Relaxed structures from a DFT study of these cases:
- an O vacancy with added H near the interface of amorphous Al2O3 on amorphous In3GaZn2O8
- an O vacancy near the interface of amorphous Al2O3 on amorphous In3GaZn2O8

They can include metastable forms and reference structures, such as a clean host or a free molecule. Learned potentials proposed many of the starting structures, and made any amorphous part.

A periodic cell (Al52Ga10HIn30O157Zn20, charge +1), relaxed in r2SCAN:
270
Lattice="11 0 0 0 11 0 0 0 26.1985" pbc="T T T"
O 7.402 9.601 0.226
In 8.195 3.541 0.303
O 5.517 7.111 0.412
In 2.594 3.748 0.653
O 1.174 7.543 0.677
Zn 3.469 0.309 0.783
O 10.829 10.456 0.809
In 9.327 8.896 0.857
O 9.344 5.097 1.015
Ga 5.746 5.276 0.997
O 5.99 3.208 1.073
In 3.466 7.403 1.095
Zn 7.263 0.211 1.256
O 3.883 5.209 1.416
In 0.082 6.057 1.623
O 3.129 9.568 1.646
O 9.077 2.228 1.668
Zn 1.183 9.363 1.683
Zn 10.904 2.717 1.757
O 3.269 2.046 1.869
O 1.079 4.182 2.216
O 9.459 7.436 2.449
O 5.699 0.106 2.454
O 0.799 1.119 2.525
O 8.652 10.452 2.559
In 5.314 2.143 2.747
O 6.539 5.686 2.684
Zn 8.463 5.681 2.715
Ga 10.306 0.117 3.127
O 3.905 7.285 3.127
Zn 4.161 5.223 3.43
Ga 2.296 1.602 3.473
O 0.233 9.484 3.514
In 4.246 9.52 3.506
Zn 8.839 2.689 3.571
O 0.626 6.615 3.66
O 7.115 1.95 3.896
O 9.495 4.471 3.993
O 4.722 3.542 4.149
Ga 10.174 7.816 4.156
O 6.102 8.919 4.166
O 3.43 0.38 4.271
In 7.256 10.669 4.257
In 0.696 4.508 4.359
Zn 2.366 7.178 4.394
O 9.929 1.326 4.484
In 6.451 6.917 4.589
O 2.699 5.334 4.842
O 1.762 2.668 4.887
O 8.555 7.134 5.04
O 2.959 8.8 5.223
Zn 1.166 9.599 5.274
In 6.3 2.871 5.607
O 6.86 5.004 5.65
O 8.728 10.11 5.716
O 10.861 8.18 5.898
Zn 4.251 0.525 6.035
O 6.264 0.505 5.971
In 8.972 4.982 6.069
In 3.139 3.965 6.259
O 0.129 4.913 6.313
O 5.151 6.942 6.262
In 9.251 1.005 6.451
Zn 1.216 1.627 6.522
O 4.488 2.41 6.583
O 8.141 2.932 6.683
O 1.121 10.702 6.824
In 8.875 8.399 6.934
Zn 0.394 6.638 7.066
In 3.916 8.299 7.136
Zn 5.886 5.499 7.31
O 10.622 2.119 7.429
O 4.285 10.342 7.617
O 9.375 6.426 7.665
O 2.139 2.853 7.753
O 1.813 7.793 7.853
In 6.446 10.773 7.985
O 4.191 4.741 8.076
O 7.143 8.744 8.062
Ga 0.944 9.494 8.181
O 8.391 0.571 8.361
In 4.024 2.551 8.7
In 7.819 2.767 8.807
O 10.193 9.152 8.785
O 5.975 1.731 8.874
O 6.852 4.822 8.889
In 0.393 3.04 9.098
Zn 8.641 5.609 9.271
O 4.37 8.074 9.264
O 9.454 3.857 9.695
Zn 2.318 7.523 9.809
O 1.81 9.689 9.812
In 3.947 10.141 9.871
O 3.262 1.112 10.017
In 6.577 8.224 10.014
In 4.864 5.202 10.055
In 9.275 0.066 10.163
O 6.067 10.284 10.211
O 10.855 1.352 10.339
Ga 10.194 8.056 10.344
O 1.86 3.744 10.387
O 8.535 7.211 10.424
O 0.573 6.917 10.611
Zn 1.49 0.451 10.671
O 4.665 3.249 10.709
Zn 5.988 1.612 10.898
O 7.978 1.662 10.863
O 3.235 6.305 11.047
O 6.045 6.489 11.166
O 9.884 9.524 11.517
Ga 3.029 2.743 11.555
In 9.258 2.943 11.839
In 1.46 5.308 11.835
O 3.73 9.535 12.008
Zn 7.915 6.364 12.14
O 2.098 1.305 12.321
In 4.497 7.479 12.29
O 10.867 4.005 12.41
O 7.969 4.512 12.592
O 6.269 8.6 12.612
O 5.308 1.258 12.676
O 2.921 4.071 12.85
Zn 5.518 10.371 12.761
O 10.036 1.42 13.319
Ga 9.938 8.971 13.297
O 8.712 7.571 13.492
Ga 0.858 1.456 13.625
O 0.639 8.388 13.745
In 2.473 9.469 13.653
O 0.928 5.67 14.008
O 3.427 7.516 14.01
Al 10.969 4.231 14.135
Ga 5.877 2.078 14.193
O 5.682 3.923 14.257
Al 7.543 4.212 14.279
Zn 3.847 4.53 14.362
O 7.692 2.413 14.479
In 7.129 8.507 14.547
O 6.333 10.44 14.644
O 1.355 10.968 14.591
O 0.936 2.902 14.766
O 9.421 9.936 14.814
O 9.456 4.503 15.01
Al 0.774 7.087 14.952
In 9.152 1.095 15.222
O 7.289 5.697 15.356
O 3.082 9.376 15.729
O 5.229 1.574 15.919
O 4.054 5.762 15.935
Al 8.983 5.968 15.941
O 10.226 7.246 15.856
Al 3.652 7.63 15.854
O 5.623 7.671 15.939
O 1.938 6.887 16.239
Al 6.134 0.061 16.255
Al 9.778 8.954 16.286
Al 1.845 10.53 16.279
O 2.994 3.539 16.359
Al 5.781 5.84 16.39
Al 1.233 2.67 16.522
O 8.088 8.458 16.595
O 10.399 2.084 16.742
O 7.81 0.403 16.779
Al 2.403 5.219 16.768
O 2.037 1.155 16.91
O 0.302 9.706 16.924
Al 4.532 2.854 16.976
O 0.65 4.338 17.127
O 5.732 4.17 17.25
Al 9.775 3.595 17.446
O 5.509 9.849 17.371
O 8.891 5.17 17.527
Al 6.547 8.29 17.463
O 8.043 2.884 17.841
O 3.893 7.74 17.948
O 6.639 6.401 17.966
Al 7.277 4.46 18.109
O 2.6 10.246 18.206
Al 7.891 1.223 18.337
Al 4.117 9.422 18.36
O 4.191 1.994 18.471
O 2.558 5.337 18.548
Al 0.855 9.6 18.648
Al 2.509 1.134 18.725
O 1.428 2.611 18.869
Al 1.077 4.398 19.098
Al 2.764 6.99 19.068
O 6.467 0.61 19.208
O 1.331 7.979 19.177
O 6.863 8.573 19.217
O 9.312 0.875 19.345
O 10.153 3.514 19.274
O 10.156 9.079 19.252
O 0.797 0.239 19.477
Al 10.858 1.863 19.515
O 10.984 5.751 19.506
Al 7.193 6.861 19.665
O 7.527 4.704 19.887
Al 10.659 7.446 19.908
Al 5.038 1.502 19.972
Al 9.396 5.068 20.057
O 8.89 6.844 20.12
O 4.567 9.492 20.101
Al 9.447 10.341 20.224
Al 6.357 9.974 20.291
O 3.292 0.914 20.474
O 5.867 6.31 20.762
O 3.273 6.865 20.815
O 5.9 2.816 20.952
O 1.722 4.37 21.012
O 7.96 10.239 21.087
Al 6.149 4.594 21.239
Al 1.002 0.169 21.326
O 0.372 1.898 21.26
O 2.083 9.736 21.342
O 5.552 0.354 21.454
Al 3.781 10.442 21.486
O 0.277 7.369 21.614
O 10.445 10.358 21.642
Al 4.963 7.52 21.704
Al 2.885 5.435 21.778
O 9.691 4.83 21.854
O 6.258 8.711 21.951
Al 1.277 3.068 22.129
Al 1.883 8.112 22.129
O 4.301 4.494 22.241
Al 6.446 1.682 22.267
Al 0.103 5.812 22.599
O 3.652 8.436 22.647
Al 7.634 9.498 22.643
O 8.143 2.114 22.794
O 7.144 4.737 22.776
Al 8.689 3.841 22.951
O 2.626 2.406 23.12
O 1.929 6.311 23.065
O 1.056 0.278 23.17
O 0.553 4.092 23.342
O 3.876 10.936 23.334
O 5.226 6.639 23.43
Al 10.617 10.135 23.369
Al 4.093 3.294 23.517
O 9.139 9.001 23.475
O 5.547 2.295 23.682
O 7.016 10.911 23.663
Al 2.488 0.812 23.934
O 0.961 8.777 23.881
Al 6.609 5.803 24.104
O 10.583 6.521 24.237
Al 4.23 7.854 24.184
Al 8.296 1.067 24.291
H 1.608 9.323 24.355
Al 5.31 10.788 24.385
O 9.91 0.38 24.591
O 9.28 3.81 24.618
O 7.56 7.214 24.685
Al 9.297 7.671 24.679
O 5.273 9.09 24.855
Al 0.015 3.966 24.995
Al 1.319 6.788 25.009
O 3.001 7.345 25.242
O 3.994 3.395 25.288
O 6.556 4.747 25.51
O 2.017 0.435 25.578
O 7.402 1.747 25.635
Al 5.606 2.459 25.608
O 4.954 0.774 25.795
O 1.168 5.103 25.787
Al 6.53 8.269 25.811
Al 0.258 0.713 25.852
O 0.394 2.51 25.962

A periodic cell (Al52Ga10HIn30O157Zn20, charge +1), relaxed in r2SCAN:
270
Lattice="11 0 0 0 11 0 0 0 26.1985" pbc="T T T"
O 7.517 9.624 0.026
In 8.211 3.564 0.306
O 5.562 7.147 0.478
In 2.58 3.785 0.61
O 1.177 7.645 0.682
Zn 3.498 0.357 0.795
O 10.849 10.496 0.802
O 9.366 5.179 0.913
In 9.376 8.92 0.922
Ga 5.754 5.283 1.006
O 6.023 3.221 1.087
In 3.482 7.426 1.081
Zn 7.246 0.206 1.151
O 3.894 5.222 1.405
In 0.142 6.085 1.59
O 3.173 9.605 1.642
O 9.107 2.284 1.677
Zn 1.23 9.43 1.669
Zn 10.929 2.764 1.77
O 3.291 2.095 1.87
O 1.106 4.219 2.224
O 5.747 0.11 2.413
O 0.817 1.148 2.513
O 9.479 7.439 2.457
O 8.657 10.458 2.487
In 5.327 2.146 2.743
O 6.582 5.678 2.676
Zn 8.502 5.689 2.674
Ga 10.313 0.139 3.086
O 3.906 7.291 3.118
Zn 4.136 5.22 3.416
Ga 2.32 1.632 3.46
O 0.236 9.509 3.496
In 4.263 9.525 3.5
Zn 8.836 2.71 3.576
O 0.644 6.635 3.649
O 7.12 1.955 3.895
O 9.508 4.49 3.968
O 4.73 3.554 4.146
O 6.129 8.916 4.121
O 3.475 0.41 4.24
Ga 10.19 7.821 4.159
In 7.266 10.681 4.22
In 0.707 4.53 4.355
Zn 2.378 7.197 4.391
O 9.917 1.322 4.455
In 6.464 6.914 4.567
O 2.704 5.351 4.848
O 1.769 2.681 4.878
O 8.566 7.138 5.039
O 2.969 8.826 5.211
Zn 1.167 9.615 5.255
In 6.303 2.878 5.603
O 6.865 5.011 5.644
O 8.733 10.109 5.683
O 10.872 8.192 5.893
Zn 4.259 0.527 6.024
O 6.27 0.496 5.953
In 8.974 4.997 6.054
O 5.166 6.962 6.247
In 3.152 3.969 6.251
O 0.125 4.924 6.303
In 9.253 1.004 6.43
Zn 1.225 1.633 6.508
O 4.495 2.411 6.578
O 8.149 2.935 6.665
O 1.13 10.708 6.811
In 8.873 8.407 6.922
Zn 0.395 6.645 7.065
In 3.922 8.308 7.128
Zn 5.888 5.513 7.301
O 10.626 2.117 7.408
O 4.285 10.35 7.611
O 2.144 2.857 7.741
O 9.381 6.437 7.659
O 1.822 7.797 7.839
In 6.445 10.776 7.972
O 4.197 4.748 8.067
O 7.149 8.751 8.061
Ga 0.95 9.498 8.165
O 8.394 0.569 8.338
In 4.025 2.554 8.695
In 7.821 2.766 8.789
O 10.197 9.158 8.773
O 5.977 1.732 8.861
O 6.855 4.825 8.876
In 0.394 3.036 9.083
Zn 8.644 5.609 9.258
O 4.374 8.081 9.257
O 9.455 3.853 9.673
Zn 2.326 7.526 9.797
O 1.814 9.689 9.799
In 3.948 10.143 9.872
O 3.263 1.115 10.015
In 6.578 8.23 10.015
In 9.279 0.057 10.139
In 4.874 5.198 10.051
O 6.066 10.29 10.204
O 10.856 1.346 10.32
Ga 10.197 8.053 10.33
O 1.87 3.732 10.369
O 8.537 7.21 10.414
O 0.577 6.912 10.584
Zn 1.488 0.445 10.663
O 4.671 3.245 10.701
O 7.979 1.649 10.84
Zn 5.992 1.602 10.889
O 3.239 6.305 11.037
O 6.044 6.492 11.162
Ga 3.032 2.73 11.547
O 9.888 9.52 11.504
In 9.252 2.931 11.819
In 1.466 5.301 11.809
O 3.719 9.536 12.012
Zn 7.916 6.354 12.127
O 2.095 1.29 12.316
In 4.49 7.48 12.29
O 10.868 3.992 12.368
O 7.955 4.497 12.562
O 6.262 8.601 12.603
O 5.306 1.254 12.669
O 2.922 4.065 12.836
Zn 5.511 10.369 12.764
O 10.025 1.407 13.302
Ga 9.934 8.966 13.285
O 8.706 7.568 13.473
Ga 0.843 1.442 13.608
O 0.638 8.395 13.744
In 2.472 9.477 13.671
O 0.912 5.675 13.964
O 3.427 7.527 14.017
Al 10.961 4.231 14.09
Ga 5.871 2.072 14.191
O 5.68 3.916 14.244
Al 7.543 4.205 14.256
Zn 3.842 4.512 14.358
O 7.686 2.404 14.47
In 7.123 8.493 14.54
O 6.332 10.43 14.645
O 1.349 10.978 14.611
O 0.934 2.907 14.726
O 9.422 9.926 14.807
Al 0.767 7.076 14.934
O 9.448 4.507 14.951
In 9.135 1.077 15.209
O 7.285 5.688 15.338
O 10.216 7.233 15.841
O 3.05 9.365 15.757
O 5.225 1.56 15.916
O 4.052 5.746 15.933
Al 8.983 5.943 15.921
Al 3.639 7.615 15.866
O 5.618 7.658 15.932
O 1.923 6.85 16.221
Al 6.133 0.049 16.258
O 2.993 3.516 16.335
Al 9.77 8.941 16.28
Al 1.814 10.526 16.307
Al 5.782 5.823 16.38
Al 1.219 2.652 16.469
O 8.079 8.454 16.589
O 10.39 2.069 16.698
O 7.81 0.38 16.785
Al 2.403 5.193 16.765
O 2.003 1.155 16.945
Al 4.529 2.838 16.975
O 0.277 9.695 16.958
O 0.657 4.285 17.14
O 5.735 4.15 17.237
O 5.49 9.838 17.366
Al 9.777 3.552 17.462
O 8.892 5.126 17.495
Al 6.535 8.277 17.451
O 8.044 2.847 17.845
O 3.875 7.731 17.923
O 6.644 6.381 17.953
Al 7.281 4.427 18.098
O 2.57 10.25 18.233
Al 4.089 9.412 18.348
Al 7.897 1.19 18.352
O 4.186 1.987 18.476
O 2.559 5.31 18.539
Al 0.848 9.581 18.69
Al 2.509 1.134 18.758
O 1.429 2.584 18.969
Al 1.09 4.373 19.11
Al 2.782 6.96 19.074
O 6.455 0.587 19.2
O 1.343 7.95 19.182
O 6.85 8.557 19.203
O 10.142 3.483 19.279
O 10.171 9.061 19.315
O 9.301 0.859 19.395
O 10.986 5.72 19.491
O 0.743 0.204 19.562
Al 10.849 1.851 19.58
Al 7.205 6.85 19.646
O 7.535 4.665 19.872
Al 10.672 7.413 19.912
Al 5.029 1.479 19.981
Al 9.397 5.042 20.05
O 8.896 6.816 20.093
O 4.547 9.473 20.089
Al 6.338 9.966 20.253
Al 9.489 10.329 20.29
O 3.31 0.876 20.479
O 5.93 6.306 20.779
O 3.399 6.776 20.752
O 5.888 2.804 20.948
O 1.704 4.387 21.048
O 7.957 10.194 21.065
Al 6.157 4.583 21.221
O 0.331 1.889 21.332
Al 0.941 0.159 21.407
O 2.019 9.74 21.393
O 5.571 0.333 21.458
Al 3.747 10.382 21.506
O 0.233 7.343 21.62
Al 4.931 7.499 21.652
O 9.706 4.801 21.84
Al 2.894 5.457 21.787
O 10.395 10.297 21.796
O 6.212 8.71 21.946
Al 1.279 3.066 22.161
Al 6.443 1.681 22.264
O 4.305 4.495 22.252
Al 1.733 8.195 22.324
Al 0.128 5.777 22.581
O 3.622 8.452 22.592
Al 7.531 9.559 22.611
O 8.151 2.126 22.763
O 7.138 4.727 22.766
Al 8.689 3.848 22.934
O 2.642 2.389 23.113
O 1.929 6.352 23.052
O 1.074 0.295 23.231
O 0.579 4.101 23.372
O 5.204 6.664 23.421
O 3.894 10.934 23.354
Al 4.094 3.289 23.511
Al 10.774 10.081 23.52
O 5.557 2.297 23.685
O 8.965 9.076 23.747
O 7.032 10.961 23.658
O 0.869 8.672 23.931
Al 2.516 0.81 23.973
Al 6.552 5.772 24.082
Al 4.211 7.91 24.139
O 10.531 6.392 24.24
Al 8.345 1.139 24.273
Al 5.325 10.822 24.397
O 9.922 0.377 24.634
O 9.265 3.796 24.603
H 8.618 9.512 24.573
O 7.546 7.131 24.725
O 5.305 9.104 24.831
Al 9.288 7.429 24.877
Al 10.991 4.107 25.016
Al 1.301 7.027 24.971
O 3.043 7.364 25.247
O 3.997 3.397 25.282
O 6.5 4.71 25.486
O 2.05 0.588 25.638
O 7.433 1.762 25.637
Al 5.628 2.51 25.606
O 5.008 0.798 25.818
O 1.17 5.225 25.819
Al 6.535 8.262 25.794
Al 0.286 0.8 25.881
O 0.379 2.611 25.973

A periodic cell (Al52Ga10HIn30O157Zn20, charge +1), relaxed in r2SCAN:
270
Lattice="11 0 0 0 11 0 0 0 26.1985" pbc="T T T"
O 7.395 9.576 0.166
In 8.254 3.5 0.328
O 5.574 7.091 0.51
In 2.583 3.794 0.62
O 1.183 7.669 0.701
Zn 3.48 0.361 0.811
In 9.347 8.941 0.855
O 10.821 10.561 0.878
O 9.419 5.065 1.016
O 5.998 3.174 1.121
Ga 5.77 5.242 1.059
In 3.506 7.425 1.067
Zn 7.168 0.131 1.242
O 3.901 5.21 1.432
In 0.138 6.101 1.599
O 3.159 9.604 1.644
O 9.142 2.216 1.7
Zn 1.212 9.438 1.687
Zn 10.934 2.819 1.777
O 3.283 2.095 1.885
O 1.135 4.245 2.246
O 9.474 7.445 2.428
O 5.67 0.107 2.485
O 0.811 1.197 2.531
O 8.617 10.447 2.529
O 6.591 5.649 2.725
Zn 8.513 5.684 2.696
In 5.297 2.154 2.787
Ga 10.293 0.163 3.019
O 3.89 7.301 3.117
Zn 4.106 5.234 3.435
Ga 2.306 1.641 3.477
O 0.219 9.527 3.501
In 4.253 9.534 3.505
Zn 8.839 2.694 3.586
O 0.627 6.646 3.66
O 7.108 1.961 3.906
O 9.511 4.471 4
Ga 10.177 7.848 4.139
O 4.704 3.573 4.194
O 6.109 8.915 4.167
O 3.427 0.404 4.277
In 7.266 10.668 4.255
In 0.703 4.542 4.369
Zn 2.358 7.216 4.383
O 9.904 1.293 4.458
In 6.462 6.909 4.576
O 1.771 2.698 4.9
O 2.69 5.377 4.878
O 8.568 7.14 5.034
O 2.959 8.829 5.226
Zn 1.156 9.637 5.246
In 6.312 2.878 5.621
O 6.873 5.007 5.67
O 8.713 10.104 5.73
O 10.868 8.199 5.893
Zn 4.256 0.519 6.034
O 6.266 0.499 5.97
In 8.979 4.992 6.064
In 3.171 3.955 6.232
O 0.126 4.916 6.328
O 5.172 6.955 6.266
In 9.264 0.997 6.434
Zn 1.234 1.632 6.514
O 4.506 2.399 6.596
O 8.157 2.928 6.685
O 1.135 10.707 6.822
In 8.875 8.393 6.924
Zn 0.403 6.649 7.046
In 3.917 8.3 7.125
Zn 5.893 5.507 7.315
O 10.634 2.103 7.422
O 4.293 10.34 7.626
O 2.153 2.861 7.747
O 9.379 6.436 7.669
O 1.819 7.79 7.853
In 6.456 10.772 7.977
O 4.204 4.739 8.079
O 7.154 8.747 8.073
Ga 0.95 9.49 8.166
O 8.4 0.571 8.355
In 4.033 2.553 8.696
In 7.828 2.759 8.8
O 10.201 9.158 8.793
O 5.982 1.722 8.881
O 6.86 4.817 8.897
In 0.402 3.043 9.074
Zn 8.646 5.607 9.263
O 4.37 8.068 9.269
O 9.464 3.855 9.689
Zn 2.329 7.512 9.802
O 1.817 9.691 9.801
In 3.949 10.143 9.862
O 3.263 1.12 10.024
In 6.578 8.219 10.009
In 9.287 0.057 10.149
In 4.88 5.193 10.054
O 6.063 10.276 10.23
O 10.852 1.363 10.344
Ga 10.202 8.049 10.339
O 1.855 3.73 10.386
O 8.543 7.204 10.431
O 0.586 6.916 10.623
Zn 1.483 0.445 10.653
O 4.673 3.244 10.716
Zn 5.998 1.611 10.899
O 7.985 1.652 10.859
O 3.24 6.289 11.054
O 6.05 6.487 11.172
Ga 3.028 2.714 11.535
O 9.891 9.515 11.519
In 9.275 2.938 11.809
In 1.464 5.29 11.829
O 3.727 9.531 12.007
Zn 7.918 6.345 12.134
O 2.1 1.273 12.317
In 4.492 7.48 12.28
O 10.863 4.012 12.42
O 7.975 4.494 12.594
O 6.263 8.593 12.625
O 5.321 1.246 12.683
Zn 5.524 10.363 12.743
O 2.902 4.031 12.845
O 10.026 1.402 13.298
Ga 9.936 8.953 13.291
O 8.711 7.552 13.499
Ga 0.846 1.438 13.598
In 2.469 9.467 13.647
O 0.638 8.372 13.751
O 0.952 5.638 14.048
O 3.422 7.531 14.009
Al 10.969 4.213 14.145
Ga 5.885 2.053 14.204
O 5.689 3.9 14.266
Al 7.549 4.194 14.279
Zn 3.857 4.498 14.328
O 7.694 2.397 14.502
In 7.128 8.498 14.544
O 1.332 10.95 14.583
O 6.318 10.422 14.671
O 0.908 2.861 14.766
O 9.417 9.92 14.811
O 9.454 4.488 15.022
Al 0.768 7.074 14.957
In 9.16 1.077 15.206
O 7.285 5.689 15.35
Al 3.642 7.614 15.842
O 3.063 9.367 15.76
O 5.238 1.56 15.94
O 4.044 5.739 15.898
Al 8.978 5.962 15.938
O 10.221 7.241 15.861
O 5.613 7.665 15.941
O 1.931 6.872 16.249
Al 6.142 0.051 16.278
O 2.982 3.498 16.322
Al 9.769 8.948 16.287
Al 1.806 10.514 16.262
Al 5.769 5.822 16.37
Al 1.215 2.624 16.518
O 8.082 8.453 16.603
Al 2.375 5.169 16.703
O 7.827 0.382 16.789
O 10.378 2.048 16.754
O 2.029 1.116 16.926
O 0.28 9.717 16.945
Al 4.528 2.856 16.966
O 0.624 4.296 17.095
O 5.728 4.168 17.245
Al 9.79 3.6 17.43
O 5.513 9.848 17.432
O 8.891 5.174 17.529
Al 6.545 8.252 17.459
O 8.049 2.898 17.833
O 3.874 7.718 17.91
O 6.629 6.398 17.956
Al 7.274 4.466 18.109
Al 7.944 1.246 18.313
Al 4.083 9.379 18.335
O 2.6 10.24 18.286
O 4.178 2.027 18.476
O 2.538 5.277 18.471
Al 2.513 1.122 18.74
Al 0.825 9.616 18.677
O 1.415 2.58 18.868
Al 2.671 6.942 18.935
Al 1.09 4.366 19.111
O 1.287 7.971 19.113
O 6.469 0.672 19.151
O 6.845 8.554 19.226
O 10.149 3.503 19.27
O 10.145 9.095 19.297
O 9.285 0.872 19.416
O 0.771 0.23 19.542
O 0.012 5.734 19.513
Al 10.852 1.861 19.559
Al 7.213 6.813 19.662
O 7.5 4.742 19.889
Al 10.659 7.438 19.907
Al 5.033 1.561 19.975
Al 9.414 5.058 20.062
O 8.907 6.831 20.085
Al 6.403 10.109 20.089
O 4.628 9.337 20.178
Al 9.452 10.331 20.298
O 3.359 0.868 20.448
O 3.325 6.793 20.587
O 5.865 6.377 20.776
O 5.903 2.817 20.977
O 1.776 4.332 20.976
O 7.899 10.108 21.061
Al 4.77 7.739 21.192
O 0.379 1.919 21.297
Al 6.097 4.638 21.304
Al 0.944 0.173 21.407
O 5.595 0.3 21.407
O 2.066 9.756 21.398
Al 3.767 10.451 21.539
O 0.217 7.4 21.61
Al 2.911 5.479 21.69
O 9.721 4.811 21.845
O 10.391 10.372 21.753
Al 1.306 3.092 22.158
O 4.324 4.533 22.218
O 6.35 8.436 22.247
Al 6.45 1.663 22.295
Al 1.737 8.198 22.329
O 3.699 8.368 22.53
Al 0.131 5.837 22.606
Al 7.681 9.516 22.688
O 8.164 2.095 22.785
O 7.168 4.725 22.792
Al 8.715 3.825 22.939
O 1.959 6.363 22.93
H 6.193 7.671 22.879
O 2.666 2.395 23.108
O 1.072 0.286 23.216
O 3.91 10.928 23.349
O 0.613 4.144 23.361
Al 4.106 3.33 23.519
O 9.13 9.003 23.539
Al 10.711 10.053 23.501
O 7.014 10.931 23.643
O 5.556 2.32 23.681
O 5.325 6.562 23.658
O 0.921 8.695 23.93
Al 2.508 0.805 23.974
Al 4.225 7.797 24.109
Al 6.696 5.709 24.211
Al 8.338 1.069 24.301
O 10.564 6.463 24.253
Al 5.327 10.753 24.436
O 9.942 0.386 24.644
O 9.292 3.827 24.604
Al 9.329 7.658 24.703
O 7.627 7.141 24.77
O 5.27 9.041 24.834
Al 0.013 4.13 25.015
Al 1.256 7.102 25.051
O 3.019 7.348 25.225
O 4.019 3.424 25.288
O 2.039 0.582 25.637
O 7.424 1.748 25.63
Al 5.635 2.487 25.625
O 6.61 4.652 25.587
O 4.991 0.779 25.814
O 1.167 5.251 25.836
Al 6.525 8.21 25.804
Al 0.274 0.814 25.894
O 0.4 2.633 25.974
